Relaxed structures from a DFT study of these cases:
- Mg on Zn's site with added H near the interface of amorphous Al2O3 on amorphous InGaZn4O7
- Mg on Zn's site near the interface of amorphous Al2O3 on amorphous InGaZn4O7

They can include metastable forms and reference structures, such as a clean host or a free molecule. Learned potentials proposed many of the starting structures, and made any amorphous part.

A periodic cell (Al52Ga11HIn11MgO155Zn43, net moment 1 μB), relaxed in r2SCAN:
274
Lattice="11 0 0 0 11 0 0 0 25.5228" pbc="T T T"
Al 3.612 1.348 0.039
Zn 3.555 4.386 0.043
Zn 0.544 1.322 0.218
O 5.502 3.877 0.159
O 8.556 7.755 0.181
Al 10.672 4.57 0.345
Zn 2.241 6.964 0.385
Zn 10.509 7.892 0.426
Zn 5.08 8.633 0.392
Ga 6.636 0.497 0.51
O 7.001 9.727 0.598
In 7.554 5.811 0.667
O 3.197 8.839 0.795
Zn 8.61 2.301 1.426
O 2.986 5.589 1.443
O 6.006 7.199 1.435
O 3.948 1.869 1.695
O 10.409 1.54 1.839
O 6.865 1.359 2.121
O 7.737 3.975 2.055
O 10.841 4.462 2.135
O 0.869 7.594 2.074
In 7.743 8.447 2.145
In 5.681 3.183 2.271
Zn 4.465 6.497 2.384
Zn 1.348 5.681 2.584
O 8.683 6.583 2.561
Zn 2.356 8.884 2.641
Zn 10.693 10.892 2.822
Ga 3.05 0.949 3.042
O 9.534 9.34 3.028
O 1.664 10.678 3.036
Zn 0.327 2.773 3.169
O 4.877 4.86 3.333
Zn 10.503 7.661 3.505
In 8.933 4.799 3.628
O 3.8 7.89 3.619
O 6.966 9.559 3.709
Zn 6.339 0.582 3.83
O 2.155 2.425 3.799
O 4.413 10.949 3.778
O 5.436 2.46 4.403
Zn 5.225 8.981 4.433
O 1.925 5.469 4.457
O 10.191 3.37 4.71
In 3.405 3.852 4.68
Ga 8.666 10.002 4.682
O 10.297 0.157 4.827
Zn 5.758 5.762 4.828
O 0.995 8.407 4.806
O 9.934 6.376 5.046
Zn 2.648 7.269 5.09
Zn 1.101 10.375 5.15
O 7.57 4.995 5.281
O 7.665 0.442 5.378
Zn 4.338 0.617 5.632
O 6.397 7.392 5.579
In 0.353 4.834 5.776
Zn 9.456 1.6 5.92
Ga 8.174 6.862 5.898
O 8.926 8.702 6.008
O 2.494 0.31 6.135
In 6.45 3.215 6.144
O 4.656 4.688 6.083
O 4.977 9.757 6.215
In 10.868 8.026 6.553
O 1.858 3.61 6.67
O 3.333 7.669 6.851
Zn 6.597 10.783 6.889
Zn 1.533 1.68 6.981
O 5.421 1.448 7.062
O 8.225 2.512 7.149
Zn 5.395 8.107 7.226
Zn 2.974 9.63 7.319
O 0.557 6.217 7.441
O 0.914 9.527 7.471
O 10.735 1.507 7.595
O 8.639 6.767 7.765
Zn 4.638 5.105 7.964
O 6.165 3.939 8.184
Zn 2.331 6.81 8.228
O 6.714 9.597 8.403
Zn 9.72 2.904 8.541
Ga 1.969 3.838 8.537
Zn 4.231 1.21 8.577
Zn 7.294 5.458 8.567
O 5.702 6.694 8.563
Zn 0.13 10.864 8.615
Zn 6.992 2.275 8.744
O 2.562 2.129 8.922
Zn 10.245 5.747 8.949
In 8.417 8.55 8.887
O 3.861 10.325 8.935
O 3.112 5.129 9.149
O 0.368 4.03 9.405
O 8.748 4.524 9.388
O 9.538 10.154 9.615
O 2.392 7.716 9.868
O 5.705 1.377 9.953
O 8.57 2.056 10.057
Zn 5.674 10.245 10.073
O 10.416 7.136 10.301
Zn 5.425 7.261 10.347
O 1.141 10.986 10.298
Ga 8.554 0.356 10.723
O 7.52 7.688 10.674
In 2.837 9.623 10.676
In 2.151 1.707 11.004
Ga 1.093 7.26 11.049
Ga 8.403 3.684 11.114
H 7.354 8.581 11.087
Zn 3.465 5.109 11.231
O 4.758 8.841 11.231
O 7.212 10.302 11.34
Ga 5.411 2.473 11.394
O 6.588 3.913 11.365
Zn 0.38 4.409 11.376
Zn 10.771 9.974 11.407
O 3.712 3.191 11.546
O 3.499 0.317 11.817
O 9.578 4.961 11.849
Mg 9.037 6.976 11.796
O 4.953 6.155 11.926
O 1.698 5.76 12.043
O 1.221 8.817 12.027
O 0.678 2.657 12.14
O 9.659 0.379 12.208
O 9.493 8.688 12.677
Zn 6.453 5.312 12.793
O 8.445 2.657 12.888
Zn 4.758 7.867 12.983
O 5.637 1.626 13.141
Ga 10.161 1.962 13.115
Zn 8.056 9.873 13.083
Al 4.117 0.53 13.426
O 8.023 6.28 13.559
Zn 0.103 8.59 13.699
Zn 9.626 5.222 13.816
O 3.01 7.527 13.869
Zn 4.296 3.262 14.048
Al 1.993 6.069 14.014
Ga 7.103 2.436 14.124
Zn 1.549 2.685 14.148
O 2.716 4.427 14.219
O 0.201 6.657 14.195
O 6.305 8.3 14.15
O 3.175 1.663 14.284
O 6.186 4.09 14.337
O 4.237 9.986 14.341
O 0.206 1.196 14.362
O 10.516 3.692 14.405
O 7.232 10.649 14.618
O 1.276 9.626 14.864
Al 7.576 7.326 14.955
Al 2.889 8.904 14.952
Al 5.811 9.735 15.24
Al 0.374 10.995 15.555
O 7.796 1.902 15.768
O 9.072 7.815 15.826
Al 8.132 0.199 16.005
O 4.343 5.703 16.003
O 1.791 6.006 15.964
Al 0.149 6.718 16.026
O 9.711 10.421 15.954
O 4.583 3.248 16.14
Al 10.747 3.771 16.125
Al 2.947 4.449 16.133
Al 5.888 4.78 16.061
O 6.859 6.364 16.234
O 1.484 3.255 16.252
O 5.337 0.161 16.549
O 10.075 5.413 16.566
O 3.205 8.394 16.6
O 6.414 8.915 16.711
O 7.374 4.149 16.991
Al 9.732 8.962 16.97
O 0.888 0.55 17.059
Al 4.83 1.784 17.094
O 0.333 8.188 17.063
O 9.841 2.85 17.251
Al 3.519 6.499 17.412
Al 1.612 2.004 17.531
Al 7.947 2.534 17.544
Al 8.509 5.392 17.518
O 7.736 0.044 17.742
Al 6.424 7.472 17.804
Al 1.923 8.645 17.828
O 3.28 1.532 17.931
O 3.057 4.733 17.92
Al 6.08 10.258 17.983
O 6.149 2.331 18.204
O 5.034 6.547 18.43
O 7.78 6.619 18.579
O 2.424 7.195 18.632
O 9.468 9.432 18.667
O 2.21 10.038 18.829
O 1.086 2.947 18.924
O 8.768 1.917 19.121
Al 10.185 3.083 19.105
O 9.162 4.587 19.074
O 5.96 8.825 19.076
Al 3.323 0.343 19.248
O 5.082 0.137 19.331
Al 8.937 0.151 19.253
Al 2.501 4.19 19.48
Al 5.731 3.095 19.72
O 3.931 3.105 20.097
O 6.451 4.688 20.052
O 1.127 5.298 20.07
Al 5.191 5.929 20.082
O 0.722 8.411 20.141
Al 9.994 8.502 20.063
Al 8.185 5.622 20.15
O 10.666 0.256 20.261
Al 2.016 6.962 20.338
Al 1.175 10.143 20.42
O 9.345 6.986 20.474
O 3.565 5.58 20.635
Al 5.028 8.643 20.575
O 7.745 10.801 20.561
O 2.441 0.419 20.788
Al 6.096 0.345 20.872
O 10.52 3.037 20.943
O 3.298 8.339 20.983
O 5.894 2.069 21.15
O 5.849 7.158 21.191
Al 0.563 4.365 21.426
O 9.512 9.186 21.646
Al 10.732 1.434 21.669
O 5.29 9.981 21.668
Al 4.241 2.631 21.845
O 2.181 3.758 22.043
O 8.361 5.544 22.026
O 1.824 6.64 22.145
Al 9.023 7.293 22.196
Al 8.394 10.479 22.233
O 0.945 10.062 22.359
O 9.224 1.126 22.524
Al 3.279 5.334 22.511
Al 2.341 0.314 22.583
O 3.952 1.144 22.77
O 4.706 4.084 22.808
Al 2.964 8.069 22.758
O 1.057 1.613 22.929
O 6.827 0.321 22.998
O 10.78 4.81 22.967
O 7.626 7.936 23.013
Al 5.968 7.217 23.089
O 4.204 6.828 23.162
Al 8.946 4.576 23.341
O 10.43 7.491 23.284
O 7.543 3.375 23.395
Al 10.609 9.309 23.378
Al 5.061 10.56 23.394
O 3.249 9.842 23.496
Al 7.891 1.658 23.555
Al 0.814 6.351 23.667
Al 1.633 3.257 23.774
O 8.956 9.945 23.901
Al 6.029 4.213 23.999
O 2.271 5.085 24.09
O 5.75 8.866 24.107
O 6.526 5.876 24.211
O 1.933 7.859 24.239
Al 7.694 8.886 24.567
O 3.015 2.732 24.75
Al 2.114 9.566 25.023
O 5.04 0.408 25.086
O 0.385 3.148 25.108
O 9.065 4.729 25.123
O 0.29 9.537 25.09
O 8.008 1.472 25.28
O 0.336 6.136 25.43
O 2.168 0.318 25.51

A periodic cell (Al52Ga11HIn11MgO155Zn43, charge +1), relaxed in r2SCAN:
274
Lattice="11 0 0 0 11 0 0 0 25.5228" pbc="T T T"
O 2.183 0.329 0.019
Zn 3.577 4.405 0.038
Al 3.624 1.364 0.053
Zn 0.564 1.345 0.215
O 5.528 3.901 0.163
O 8.565 7.76 0.172
Al 10.692 4.588 0.351
Zn 2.261 6.969 0.365
Zn 10.523 7.907 0.428
Zn 5.095 8.642 0.381
Ga 6.651 0.514 0.511
In 7.566 5.824 0.65
O 7.011 9.742 0.587
O 3.212 8.843 0.79
Zn 8.623 2.327 1.416
O 3.003 5.609 1.442
O 6.022 7.205 1.432
O 3.963 1.891 1.709
O 10.427 1.577 1.842
O 6.877 1.385 2.12
O 7.766 4.007 2.066
O 10.86 4.488 2.143
O 0.875 7.617 2.09
In 7.75 8.462 2.127
In 5.705 3.217 2.276
Zn 4.47 6.533 2.385
Zn 1.362 5.716 2.581
O 8.728 6.627 2.576
Zn 2.369 8.902 2.629
Zn 10.711 10.915 2.798
O 9.54 9.38 2.974
O 1.679 10.694 3.049
Ga 3.059 0.972 3.052
Zn 0.34 2.802 3.174
O 4.889 4.901 3.342
Zn 10.487 7.689 3.522
In 8.95 4.844 3.646
O 3.805 7.917 3.635
O 6.952 9.567 3.686
Zn 6.326 0.616 3.832
O 2.168 2.447 3.815
O 4.414 10.991 3.817
O 5.466 2.521 4.399
O 1.951 5.483 4.452
Zn 5.252 8.975 4.479
Ga 8.663 10.019 4.622
O 10.21 3.398 4.716
In 3.435 3.871 4.668
O 10.299 0.179 4.803
O 0.955 8.408 4.84
Zn 5.733 5.806 4.856
O 9.959 6.342 5.072
Zn 2.626 7.306 5.094
Zn 1.083 10.366 5.141
O 7.672 0.449 5.349
O 7.562 5.056 5.271
Zn 4.324 0.6 5.674
O 6.356 7.413 5.653
In 0.383 4.862 5.768
Zn 9.439 1.598 5.898
O 8.937 8.671 5.857
Ga 8.144 6.886 5.95
O 4.638 4.704 6.111
O 2.467 0.292 6.162
In 6.452 3.291 6.164
O 4.993 9.78 6.246
In 10.802 8.011 6.594
O 1.84 3.611 6.672
O 3.295 7.703 6.856
Zn 6.633 10.8 6.874
Zn 1.512 1.685 6.979
O 5.425 1.485 7.053
O 8.213 2.519 7.111
Zn 5.373 8.151 7.312
Zn 2.921 9.628 7.342
O 0.584 6.215 7.45
O 0.872 9.491 7.518
O 10.715 1.499 7.581
O 8.694 6.887 7.787
Zn 4.671 5.169 7.998
O 6.243 4.077 8.199
Zn 2.358 6.828 8.264
O 6.754 9.602 8.383
Zn 4.223 1.228 8.549
Zn 9.717 2.916 8.496
Ga 1.982 3.853 8.531
Zn 0.084 10.858 8.607
Zn 6.989 2.377 8.736
O 5.547 6.788 8.687
O 2.562 2.136 8.914
Zn 7.279 5.654 8.865
Zn 10.232 5.772 8.933
O 3.852 10.332 8.948
O 3.115 5.128 9.18
In 8.307 8.498 9.197
O 8.787 4.5 9.333
O 0.379 4.026 9.383
O 9.529 10.136 9.64
O 5.696 1.427 9.91
O 2.436 7.716 9.923
O 8.574 2.062 10.018
Zn 5.708 10.303 9.95
O 1.12 0.008 10.286
O 10.433 7.139 10.305
O 7.531 7.074 10.512
Zn 5.547 7.17 10.612
Ga 8.548 0.382 10.694
In 2.79 9.649 10.672
In 2.154 1.713 10.991
Ga 8.427 3.686 11.058
Ga 1.091 7.269 11.064
O 4.808 8.893 11.184
O 6.601 3.916 11.314
Zn 0.368 4.387 11.332
Zn 3.449 5.115 11.266
O 7.187 10.337 11.259
Ga 5.417 2.476 11.38
Zn 10.749 9.978 11.394
O 3.717 3.187 11.573
O 3.481 0.302 11.833
O 9.582 4.932 11.842
Mg 9.011 6.924 11.78
O 1.652 5.743 12.042
O 1.202 8.836 12.032
O 0.681 2.648 12.133
H 5.093 9.035 12.097
O 9.623 0.374 12.209
O 4.896 6.094 12.17
O 9.45 8.665 12.619
Zn 6.566 5.272 12.741
O 8.44 2.664 12.854
Zn 8.044 9.894 12.966
O 5.644 1.609 13.115
Ga 10.152 1.962 13.106
Al 4.118 0.529 13.44
O 8.039 6.268 13.584
Zn 0.035 8.587 13.679
Zn 9.611 5.172 13.806
O 2.867 7.468 13.898
Zn 4.294 3.278 14.002
Al 1.834 6.019 13.984
Ga 7.105 2.425 14.088
Zn 1.55 2.64 14.138
Zn 4.679 6.84 14.056
O 2.701 4.431 14.19
O 0.099 6.646 14.165
O 0.209 1.164 14.328
O 3.207 1.676 14.314
O 6.19 4.076 14.319
O 6.151 8.095 14.307
O 4.209 9.971 14.327
O 10.515 3.654 14.393
O 7.197 10.488 14.574
O 1.22 9.606 14.845
Al 2.834 8.911 14.895
Al 7.607 7.285 14.999
Al 5.758 9.646 15.252
Al 0.332 10.98 15.539
O 7.769 1.827 15.706
O 4.38 5.778 15.847
O 9.124 7.769 15.842
O 1.694 5.949 15.914
O 9.677 10.389 15.93
Al 8.071 0.12 15.956
Al 0.052 6.716 16.009
O 4.588 3.293 16.147
Al 10.73 3.741 16.12
Al 2.882 4.458 16.081
Al 5.918 4.711 16.07
O 1.478 3.224 16.223
O 6.924 6.291 16.28
O 5.339 0.132 16.538
O 10.032 5.366 16.548
O 3.203 8.366 16.545
O 6.489 8.912 16.736
O 0.873 0.516 17.041
O 7.387 4.063 16.981
Al 9.745 8.959 16.981
Al 4.824 1.778 17.062
O 0.338 8.173 17.064
O 9.842 2.783 17.233
Al 3.552 6.537 17.381
Al 1.603 1.972 17.505
Al 7.948 2.432 17.53
Al 8.472 5.355 17.509
O 7.742 0.092 17.725
O 3.09 4.783 17.838
Al 6.465 7.479 17.841
Al 1.928 8.644 17.81
O 3.278 1.52 17.898
Al 6.094 10.27 17.996
O 6.135 2.3 18.186
O 5.071 6.509 18.373
O 7.802 6.607 18.599
O 2.471 7.212 18.617
O 9.455 9.43 18.666
O 2.231 10.038 18.806
O 1.103 2.967 18.871
O 8.769 1.917 19.142
Al 10.189 3.074 19.09
O 9.179 4.576 19.059
O 5.945 8.818 19.073
Al 3.336 0.346 19.234
O 5.09 0.132 19.335
Al 8.953 0.154 19.263
Al 2.518 4.207 19.404
Al 5.739 3.094 19.697
O 3.932 3.134 20.048
O 6.47 4.683 20.033
O 1.167 5.296 20.045
Al 5.219 5.932 20.061
O 0.74 8.412 20.111
Al 10.01 8.497 20.057
O 10.678 0.255 20.246
Al 8.222 5.609 20.152
Al 2.049 6.967 20.326
Al 1.191 10.142 20.405
O 9.381 6.975 20.476
O 3.589 5.607 20.61
Al 5.029 8.658 20.585
O 7.743 10.799 20.553
O 2.445 0.43 20.768
Al 6.099 0.362 20.887
O 10.566 3.032 20.919
O 3.299 8.36 20.979
O 5.875 2.086 21.136
O 5.859 7.168 21.174
Al 0.61 4.359 21.407
O 9.526 9.188 21.635
Al 10.75 1.434 21.661
O 5.293 9.992 21.675
Al 4.211 2.665 21.822
O 2.229 3.75 22.042
O 8.382 5.543 22.026
O 1.839 6.641 22.132
Al 9.038 7.294 22.192
Al 8.405 10.482 22.222
O 0.958 10.068 22.343
O 9.236 1.131 22.509
Al 3.304 5.352 22.5
Al 2.353 0.327 22.568
O 3.954 1.166 22.755
O 4.725 4.103 22.796
Al 2.97 8.086 22.753
O 1.069 1.621 22.93
O 6.836 0.338 22.985
O 10.814 4.8 22.952
O 7.638 7.945 23
Al 5.981 7.228 23.079
O 4.216 6.85 23.151
Al 8.976 4.574 23.337
O 10.444 7.495 23.28
O 7.565 3.382 23.395
Al 10.623 9.315 23.371
Al 5.066 10.582 23.395
Al 7.91 1.663 23.55
O 3.255 9.864 23.499
Al 0.83 6.358 23.657
Al 1.652 3.271 23.775
O 8.967 9.953 23.89
Al 6.047 4.222 23.987
O 2.292 5.1 24.083
O 5.764 8.879 24.1
O 6.536 5.888 24.203
O 1.943 7.874 24.228
Al 7.704 8.896 24.556
O 3.03 2.746 24.759
Al 2.125 9.582 25.023
O 5.053 0.431 25.087
O 0.404 3.167 25.112
O 9.086 4.74 25.122
O 0.302 9.55 25.084
O 8.029 1.481 25.278
O 0.355 6.152 25.428

A periodic cell (Al52Ga11HIn11MgO155Zn43, charge +1), relaxed in r2SCAN:
274
Lattice="11 0 0 0 11 0 0 0 25.5228" pbc="T T T"
O 2.181 0.317 0.025
Al 3.621 1.351 0.047
Zn 3.571 4.39 0.038
Zn 0.552 1.322 0.199
O 5.522 3.893 0.168
O 8.561 7.753 0.189
Al 10.682 4.577 0.348
Zn 2.273 6.947 0.35
Zn 10.523 7.899 0.405
Zn 5.091 8.641 0.386
Ga 6.65 0.503 0.51
In 7.556 5.819 0.65
O 7.007 9.732 0.599
O 3.209 8.832 0.794
Zn 8.622 2.315 1.416
O 2.997 5.592 1.445
O 6.023 7.2 1.442
O 3.96 1.88 1.704
O 10.422 1.558 1.842
O 6.88 1.366 2.124
O 7.759 3.994 2.061
O 10.847 4.475 2.143
O 0.871 7.603 2.08
In 7.749 8.456 2.137
In 5.703 3.192 2.261
Zn 4.47 6.51 2.375
Zn 1.354 5.704 2.569
O 8.719 6.616 2.602
Zn 2.357 8.886 2.622
Zn 10.688 10.902 2.803
Ga 3.054 0.954 3.035
O 9.534 9.359 3.02
O 1.665 10.683 3.042
Zn 0.337 2.785 3.165
O 4.886 4.872 3.325
Zn 10.483 7.659 3.485
In 8.945 4.812 3.634
O 3.802 7.896 3.617
O 6.963 9.564 3.701
Zn 6.325 0.597 3.835
O 2.162 2.427 3.808
O 4.404 10.966 3.803
O 5.468 2.486 4.379
O 1.936 5.468 4.448
Zn 5.243 8.962 4.434
In 3.423 3.855 4.647
O 10.208 3.391 4.711
Ga 8.659 10.005 4.667
O 10.29 0.165 4.821
Zn 5.763 5.751 4.83
O 0.983 8.402 4.807
O 9.948 6.362 5.073
Zn 2.648 7.28 5.08
Zn 1.09 10.368 5.107
O 7.578 4.998 5.287
O 7.659 0.435 5.382
O 6.389 7.381 5.584
Zn 4.296 0.547 5.667
In 0.374 4.835 5.763
Zn 9.443 1.568 5.944
Ga 8.166 6.861 5.902
O 8.925 8.688 5.971
In 6.443 3.197 6.142
O 4.643 4.677 6.076
O 2.449 0.258 6.165
O 4.989 9.73 6.212
In 10.851 7.998 6.539
O 1.825 3.592 6.673
O 3.307 7.663 6.853
Zn 6.59 10.772 6.891
O 5.392 1.434 7.04
Zn 1.522 1.658 7.005
O 8.217 2.503 7.147
Zn 5.38 8.103 7.239
O 0.545 6.191 7.437
Zn 2.903 9.594 7.364
O 0.864 9.458 7.535
O 10.717 1.486 7.605
O 8.641 6.79 7.771
Zn 4.629 5.089 7.961
O 6.162 3.935 8.167
Zn 2.314 6.796 8.233
O 6.711 9.582 8.402
Ga 1.958 3.825 8.537
Zn 4.224 1.195 8.579
Zn 9.712 2.879 8.562
Zn 7.287 5.458 8.572
O 5.693 6.68 8.559
Zn 0.104 10.844 8.632
Zn 6.989 2.282 8.757
O 2.545 2.111 8.899
In 8.409 8.544 8.928
O 3.849 10.308 8.929
Zn 10.238 5.734 8.962
O 3.099 5.121 9.132
O 0.355 4.018 9.399
O 8.739 4.513 9.375
O 9.513 10.154 9.626
O 5.696 1.37 9.942
O 2.384 7.706 9.868
O 8.549 2.047 10.062
Zn 5.665 10.237 10.073
O 10.397 7.144 10.287
Zn 5.399 7.239 10.346
O 1.142 10.975 10.291
O 7.501 7.663 10.68
In 2.829 9.611 10.685
Ga 8.541 0.352 10.762
In 2.143 1.695 11
Ga 1.074 7.263 11.046
Ga 8.393 3.676 11.121
H 7.321 8.552 11.091
O 4.753 8.829 11.224
O 6.576 3.914 11.347
Zn 3.451 5.1 11.251
O 7.194 10.288 11.345
Ga 5.399 2.471 11.388
Zn 0.374 4.403 11.382
Zn 10.767 9.987 11.431
O 3.696 3.181 11.49
O 3.5 0.31 11.807
O 9.57 4.959 11.838
Mg 9.031 6.97 11.804
O 4.943 6.149 11.933
O 1.686 5.76 12.027
O 1.205 8.813 12.026
O 0.686 2.66 12.137
O 9.693 0.409 12.188
O 9.466 8.696 12.671
Zn 6.445 5.299 12.797
O 8.44 2.659 12.883
Zn 4.762 7.87 12.988
O 5.633 1.627 13.125
Ga 10.163 1.972 13.122
Zn 7.929 9.752 13.104
Al 4.119 0.526 13.417
O 8.017 6.274 13.554
Zn 0.073 8.598 13.704
Zn 9.619 5.217 13.815
O 3.013 7.526 13.859
Al 1.987 6.07 14.013
Ga 7.102 2.422 14.124
Zn 1.557 2.683 14.146
Zn 4.304 3.255 14.084
O 6.362 8.351 14.104
O 2.719 4.426 14.204
O 0.189 6.66 14.176
O 3.18 1.659 14.275
O 6.187 4.082 14.338
O 4.241 9.979 14.333
O 0.214 1.201 14.363
O 10.512 3.69 14.398
O 7.219 10.692 14.616
Al 2.884 8.901 14.947
O 1.272 9.623 14.853
Al 7.584 7.327 14.953
Al 5.81 9.767 15.249
Al 0.375 10.995 15.552
O 7.806 1.916 15.771
O 9.085 7.808 15.819
O 1.773 6.002 15.941
O 9.712 10.418 15.947
Al 8.142 0.211 16.002
O 4.33 5.703 15.997
Al 0.135 6.727 16.012
O 4.586 3.251 16.148
Al 10.752 3.771 16.12
Al 2.936 4.46 16.131
Al 5.886 4.79 16.062
O 1.487 3.253 16.245
O 6.819 6.386 16.207
O 5.332 0.165 16.551
O 10.082 5.411 16.562
O 3.204 8.392 16.594
O 6.42 8.921 16.697
O 7.381 4.168 16.993
Al 9.733 8.963 16.97
O 0.889 0.549 17.056
Al 4.833 1.79 17.104
O 0.334 8.189 17.059
O 9.843 2.865 17.255
Al 3.53 6.502 17.417
Al 1.614 2.003 17.529
Al 7.949 2.545 17.545
Al 8.545 5.373 17.541
O 7.739 0.048 17.738
Al 6.43 7.469 17.789
Al 1.924 8.645 17.826
O 3.281 1.536 17.934
O 3.049 4.742 17.916
Al 6.086 10.258 17.98
O 6.156 2.341 18.207
O 5.044 6.542 18.427
O 7.793 6.617 18.56
O 2.431 7.2 18.633
O 9.472 9.437 18.666
O 2.213 10.038 18.828
O 1.091 2.948 18.922
O 8.774 1.92 19.121
Al 10.194 3.081 19.112
O 9.177 4.589 19.094
O 5.963 8.823 19.067
Al 3.326 0.343 19.245
O 5.087 0.139 19.326
Al 8.941 0.155 19.252
Al 2.503 4.191 19.474
Al 5.738 3.104 19.724
O 3.937 3.117 20.097
O 6.461 4.697 20.059
O 1.136 5.297 20.076
Al 5.197 5.936 20.083
O 0.725 8.411 20.144
Al 9.997 8.511 20.065
Al 8.186 5.63 20.155
O 10.673 0.257 20.263
Al 2.023 6.965 20.339
Al 1.182 10.144 20.418
O 9.332 7.001 20.474
O 3.572 5.59 20.639
Al 5.035 8.652 20.571
O 7.75 10.805 20.563
O 2.447 0.424 20.787
Al 6.099 0.351 20.862
O 10.533 3.034 20.951
O 3.304 8.348 20.984
O 5.897 2.074 21.151
O 5.856 7.168 21.191
Al 0.575 4.363 21.43
Al 10.742 1.431 21.674
O 9.523 9.192 21.654
O 5.298 9.99 21.668
Al 4.242 2.638 21.845
O 8.374 5.549 22.032
O 2.192 3.759 22.055
O 1.831 6.644 22.148
Al 9.027 7.298 22.199
Al 8.398 10.484 22.236
O 0.956 10.065 22.359
O 9.233 1.127 22.529
Al 3.288 5.342 22.512
Al 2.351 0.318 22.58
O 3.958 1.152 22.777
O 4.713 4.088 22.815
Al 2.969 8.079 22.755
O 1.065 1.611 22.945
O 6.836 0.325 23.011
O 10.794 4.81 22.975
O 7.632 7.94 23.017
Al 5.972 7.226 23.086
O 4.208 6.839 23.168
Al 8.96 4.577 23.342
O 10.433 7.496 23.294
O 7.554 3.38 23.401
Al 10.615 9.317 23.373
Al 5.07 10.574 23.393
O 3.256 9.853 23.504
Al 7.901 1.662 23.556
Al 0.818 6.356 23.663
Al 1.642 3.261 23.78
O 8.963 9.949 23.907
Al 6.04 4.218 23.994
O 2.284 5.095 24.099
O 5.759 8.874 24.108
O 6.528 5.884 24.212
O 1.934 7.871 24.236
Al 7.7 8.891 24.565
O 3.02 2.736 24.763
Al 2.123 9.572 25.025
O 5.05 0.416 25.096
O 0.393 3.154 25.117
O 9.073 4.735 25.129
O 0.297 9.552 25.092
O 8.024 1.48 25.284
O 0.348 6.141 25.435
